Relaxed structures: In0.5625Ga0.4375As/In0.3125Al0.6875As0.875P0.125 on InP(001)

Each layer is strained to the substrate's lattice, and an alloy is one quasirandom cell.

A superlattice of the two layers (Al15As45Ga11In22P3), relaxed in r2SCAN:
96
Lattice="8.3226 0 0 0 8.3226 0 0 0 34.6481" pbc="T T T"
In 8.29 4.192 0.758
In 8.282 8.288 0.809
In 4.2 0.01 0.87
Ga 4.207 4.161 0.865
As 2.154 4.221 2.211
As 6.182 4.163 2.327
As 2.063 8.243 2.364
As 6.258 0.004 2.479
Ga 2.09 6.179 3.696
Ga 6.232 6.191 3.747
In 2.08 2.126 3.781
Ga 6.241 2.137 3.761
As 0.007 6.137 5.078
As 4.153 6.15 5.091
As 4.274 2.175 5.216
As 8.209 2.181 5.219
Ga 4.195 4.203 6.594
Ga 8.288 4.204 6.598
In 4.196 8.285 6.615
In 8.282 8.278 6.623
As 2.082 4.169 7.905
As 6.241 4.271 8.021
As 2.088 0.01 8.12
As 6.227 8.217 8.235
In 6.229 2.144 9.592
In 2.101 2.156 9.587
In 2.099 6.183 9.578
Ga 6.232 6.181 9.581
As 8.218 6.208 11.002
As 0.006 2.096 11.131
As 4.273 6.13 11.066
As 4.163 2.196 11.197
Ga 4.204 4.209 12.597
In 4.198 8.281 12.582
In 8.28 8.27 12.609
In 8.289 4.198 12.654
As 2.207 4.286 14.025
As 6.12 4.168 14.137
As 2.09 8.19 14.116
As 6.225 8.321 14.23
In 2.134 2.103 15.478
Ga 6.183 2.112 15.534
Ga 6.195 6.215 15.538
Ga 2.133 6.207 15.552
As 8.309 6.13 16.838
As 8.235 2.192 16.863
As 4.242 2.075 17.048
As 4.183 6.241 17.002
In 8.284 0 18.291
Al 8.29 4.158 18.302
Al 4.191 4.165 18.376
Al 4.199 8.314 18.385
As 2.047 4.17 19.626
As 6.275 4.087 19.736
As 2.152 8.313 19.722
As 6.169 0.077 19.85
In 2.055 2.105 21.235
Al 6.257 2.115 21.231
In 2.015 6.218 21.269
In 6.292 6.21 21.286
As 8.215 2.074 22.747
As 4.259 2.189 22.658
As 4.152 6.146 22.755
P 8.315 6.25 22.841
In 4.207 0.027 24.15
Al 4.174 4.147 24.12
Al 8.302 4.192 24.085
Al 8.263 8.292 24.127
As 2.078 4.153 25.442
As 1.97 0.002 25.545
As 6.24 4.167 25.468
P 6.349 8.316 25.564
Al 2.069 2.104 26.835
Al 6.258 2.06 26.802
Al 6.25 6.261 26.818
Al 2.075 6.214 26.851
As 8.315 2.179 28.148
As 4.17 2.07 28.167
As 8.304 6.146 28.179
As 4.182 6.251 28.199
Al 4.184 4.148 29.547
Al 4.175 0.012 29.57
In 8.308 0.019 29.629
Al 8.298 4.144 29.596
As 2.091 4.166 30.869
As 6.229 4.062 30.961
As 2.207 8.314 31.006
As 6.112 0.101 31.076
In 2.13 2.122 32.498
Al 6.197 2.116 32.489
In 2.093 6.198 32.525
In 6.237 6.21 32.482
As 8.221 2.068 33.876
P 8.308 6.253 33.936
As 4.267 2.192 34.032
As 4.188 6.14 34.089
